Relaxed structures from a DFT study of PF3 adsorbed on Al/Ni-terminated NiAl(110)

They can include metastable forms and reference structures, such as a clean host or a free molecule. Learned potentials proposed many of the starting structures, and made any amorphous part.

A slab (Al32F3Ni32P), relaxed in rev-vdW-DF2 with the first 32 atoms held:
68
Lattice="9.9787 0 0 -3.3262 9.408 0 0 0 22.5" pbc="T T F"
Ni 0 0 6
Al 2.495 0 6
Ni 4.989 0 6
Al 7.484 0 6
Al -0.832 2.352 6
Ni 1.663 2.352 6
Al 4.158 2.352 6
Ni 6.652 2.352 6
Ni -1.663 4.704 6
Al 0.832 4.704 6
Ni 3.326 4.704 6
Al 5.821 4.704 6
Al -2.495 7.056 6
Ni 0 7.056 6
Al 2.495 7.056 6
Ni 4.989 7.056 6
Al 0.832 1.176 8.037
Ni 3.326 1.176 8.037
Al 5.821 1.176 8.037
Ni 8.316 1.176 8.037
Ni 0 3.528 8.037
Al 2.495 3.528 8.037
Ni 4.989 3.528 8.037
Al 7.484 3.528 8.037
Al -0.832 5.88 8.037
Ni 1.663 5.88 8.037
Al 4.158 5.88 8.037
Ni 6.653 5.88 8.037
Ni -1.663 8.232 8.037
Al 0.832 8.232 8.037
Ni 3.326 8.232 8.037
Al 5.821 8.232 8.037
Al 2.492 0.005 10.05
Ni 4.983 0.004 10.03
Ni 6.651 2.342 10.023
Al 4.152 2.353 10.05
Ni 3.325 4.715 10.025
Al 5.826 4.703 10.05
Al -2.492 7.052 10.05
Ni 0.009 7.061 10.023
Ni 4.995 7.052 10.029
Ni 6.642 9.405 10.025
Al -0.825 2.363 10.095
Ni 1.64 2.369 10.068
Ni -1.642 4.689 10.073
Al 0.823 4.694 10.095
Al 2.501 7.066 10.053
Al 4.151 9.399 10.053
Ni 8.288 1.137 11.966
Ni 3.324 1.177 11.975
Ni 4.99 3.528 11.974
Ni 1.691 5.919 11.967
Ni 6.657 5.877 11.972
Ni -1.663 8.232 11.974
Ni 3.326 8.232 11.991
Al 0.837 1.134 12.118
Al 2.536 3.537 12.118
Al 7.444 3.513 12.121
Al -0.83 5.922 12.122
Al 5.812 1.172 12.172
Ni 0.003 3.525 12.235
Al 4.168 5.884 12.172
Al 0.832 8.242 12.172
Al 5.821 8.221 12.172
P 0.007 3.518 14.32
F -0.108 2.148 15.111
F 1.254 4.091 15.115
F -1.111 4.3 15.132

A slab (Al32F3Ni32P), relaxed in rev-vdW-DF2 with the first 32 atoms held:
68
Lattice="9.9787 0 0 -3.3262 9.408 0 0 0 22.5" pbc="T T F"
Ni 0 0 6
Al 2.495 0 6
Ni 4.989 0 6
Al 7.484 0 6
Al -0.832 2.352 6
Ni 1.663 2.352 6
Al 4.158 2.352 6
Ni 6.652 2.352 6
Ni -1.663 4.704 6
Al 0.832 4.704 6
Ni 3.326 4.704 6
Al 5.821 4.704 6
Al -2.495 7.056 6
Ni 0 7.056 6
Al 2.495 7.056 6
Ni 4.989 7.056 6
Al 0.832 1.176 8.037
Ni 3.326 1.176 8.037
Al 5.821 1.176 8.037
Ni 8.316 1.176 8.037
Ni 0 3.528 8.037
Al 2.495 3.528 8.037
Ni 4.989 3.528 8.037
Al 7.484 3.528 8.037
Al -0.832 5.88 8.037
Ni 1.663 5.88 8.037
Al 4.158 5.88 8.037
Ni 6.653 5.88 8.037
Ni -1.663 8.232 8.037
Al 0.832 8.232 8.037
Ni 3.326 8.232 8.037
Al 5.821 8.232 8.037
Ni 0.01 0.004 10.023
Ni 6.643 2.349 10.025
Ni 1.657 2.355 10.03
Al 9.144 2.357 10.05
Al 0.827 4.705 10.05
Ni 3.326 4.694 10.025
Ni 0.001 7.067 10.023
Al 2.501 7.054 10.05
Ni 1.668 9.403 10.03
Al 4.16 9.404 10.05
Al 2.501 0.009 10.054
Al 4.151 2.342 10.051
Al 5.828 4.714 10.096
Ni 8.294 4.72 10.07
Ni 5.011 7.041 10.071
Al 7.476 7.045 10.094
Ni 3.326 1.176 11.991
Ni 8.316 1.177 11.974
Ni -0.003 3.53 11.973
Ni 4.959 3.485 11.964
Ni 1.665 5.88 11.974
Ni 3.329 8.229 11.973
Ni -1.639 8.267 11.969
Al 7.486 3.488 12.124
Al -0.788 5.892 12.117
Al 4.12 5.868 12.124
Al 5.819 8.277 12.117
Al 0.832 1.185 12.173
Al 5.821 1.165 12.172
Al 2.484 3.524 12.172
Ni 6.653 5.88 12.235
Al 0.84 8.236 12.173
P 6.678 5.914 14.319
F -1.918 5.857 15.099
F 6.073 7.156 15.103
F 5.943 4.786 15.152

A slab (Al32F3Ni32P), relaxed in rev-vdW-DF2 with the first 32 atoms held:
68
Lattice="9.9787 0 0 -3.3262 9.408 0 0 0 22.5" pbc="T T F"
Ni 0 0 6
Al 2.495 0 6
Ni 4.989 0 6
Al 7.484 0 6
Al -0.832 2.352 6
Ni 1.663 2.352 6
Al 4.158 2.352 6
Ni 6.652 2.352 6
Ni -1.663 4.704 6
Al 0.832 4.704 6
Ni 3.326 4.704 6
Al 5.821 4.704 6
Al -2.495 7.056 6
Ni 0 7.056 6
Al 2.495 7.056 6
Ni 4.989 7.056 6
Al 0.832 1.176 8.037
Ni 3.326 1.176 8.037
Al 5.821 1.176 8.037
Ni 8.316 1.176 8.037
Ni 0 3.528 8.037
Al 2.495 3.528 8.037
Ni 4.989 3.528 8.037
Al 7.484 3.528 8.037
Al -0.832 5.88 8.037
Ni 1.663 5.88 8.037
Al 4.158 5.88 8.037
Ni 6.653 5.88 8.037
Ni -1.663 8.232 8.037
Al 0.832 8.232 8.037
Ni 3.326 8.232 8.037
Al 5.821 8.232 8.037
Ni 0.009 0.005 10.023
Ni 6.642 2.349 10.024
Al -0.834 2.357 10.05
Ni 1.658 2.356 10.03
Al 0.826 4.705 10.05
Ni 3.324 4.693 10.022
Ni 0 7.066 10.025
Al 2.499 7.055 10.05
Ni 1.669 9.405 10.03
Al 4.161 9.404 10.05
Al 2.502 0.01 10.052
Al 4.151 2.343 10.053
Al 5.828 4.715 10.094
Ni 8.293 4.72 10.068
Ni 5.011 7.041 10.073
Al 7.476 7.046 10.095
Ni 3.326 1.176 11.992
Ni 8.316 1.175 11.974
Ni -0.002 3.53 11.974
Ni 4.964 3.491 11.968
Ni 1.663 5.88 11.974
Ni 3.331 8.229 11.972
Ni -1.634 8.272 11.966
Al 7.489 3.485 12.117
Al -0.791 5.889 12.12
Al 4.116 5.865 12.119
Al 5.822 8.274 12.124
Al 0.832 1.186 12.172
Al 5.821 1.166 12.173
Al 2.486 3.525 12.173
Ni 6.656 5.88 12.233
Al 0.843 8.236 12.172
P 6.647 5.857 14.318
F 6.767 4.479 15.095
F 5.399 6.419 15.123
F -2.215 6.632 15.132

A slab (Al32F3Ni32P), relaxed in rev-vdW-DF2 with the first 32 atoms held:
68
Lattice="9.9787 0 0 -3.3262 9.408 0 0 0 22.5" pbc="T T F"
Ni 0 0 6
Al 2.495 0 6
Ni 4.989 0 6
Al 7.484 0 6
Al -0.832 2.352 6
Ni 1.663 2.352 6
Al 4.158 2.352 6
Ni 6.652 2.352 6
Ni -1.663 4.704 6
Al 0.832 4.704 6
Ni 3.326 4.704 6
Al 5.821 4.704 6
Al -2.495 7.056 6
Ni 0 7.056 6
Al 2.495 7.056 6
Ni 4.989 7.056 6
Al 0.832 1.176 8.037
Ni 3.326 1.176 8.037
Al 5.821 1.176 8.037
Ni 8.316 1.176 8.037
Ni 0 3.528 8.037
Al 2.495 3.528 8.037
Ni 4.989 3.528 8.037
Al 7.484 3.528 8.037
Al -0.832 5.88 8.037
Ni 1.663 5.88 8.037
Al 4.158 5.88 8.037
Ni 6.653 5.88 8.037
Ni -1.663 8.232 8.037
Al 0.832 8.232 8.037
Ni 3.326 8.232 8.037
Al 5.821 8.232 8.037
Al 2.489 0.001 10.05
Ni 1.664 2.362 10.024
Al 4.162 2.351 10.05
Ni -1.653 4.707 10.025
Ni 3.333 4.701 10.03
Al 5.825 4.699 10.05
Al -2.496 7.059 10.05
Ni -0.005 7.061 10.03
Ni 4.98 7.051 10.022
Ni 1.663 9.397 10.023
Al 7.492 0.011 10.094
Ni 9.957 0.015 10.072
Ni 6.675 2.336 10.07
Al 9.14 2.341 10.095
Al 0.839 4.714 10.051
Al 2.489 7.047 10.054
Ni 3.325 1.175 11.974
Ni 4.992 3.526 11.974
Ni 0.031 3.571 11.964
Ni 1.664 5.88 11.991
Ni 6.653 5.878 11.974
Ni -1.666 8.234 11.973
Ni 3.302 8.198 11.969
Al 0.87 1.189 12.124
Al 5.778 1.165 12.116
Al 7.482 3.567 12.123
Al 5.823 8.187 12.117
Ni 8.315 1.176 12.234
Al 2.505 3.531 12.172
Al -0.831 5.891 12.172
Al 4.158 5.871 12.173
Al 0.823 8.228 12.173
P 8.295 1.148 14.319
F 6.912 1.094 15.098
F 8.932 2.338 15.147
F 5.674 9.373 15.11
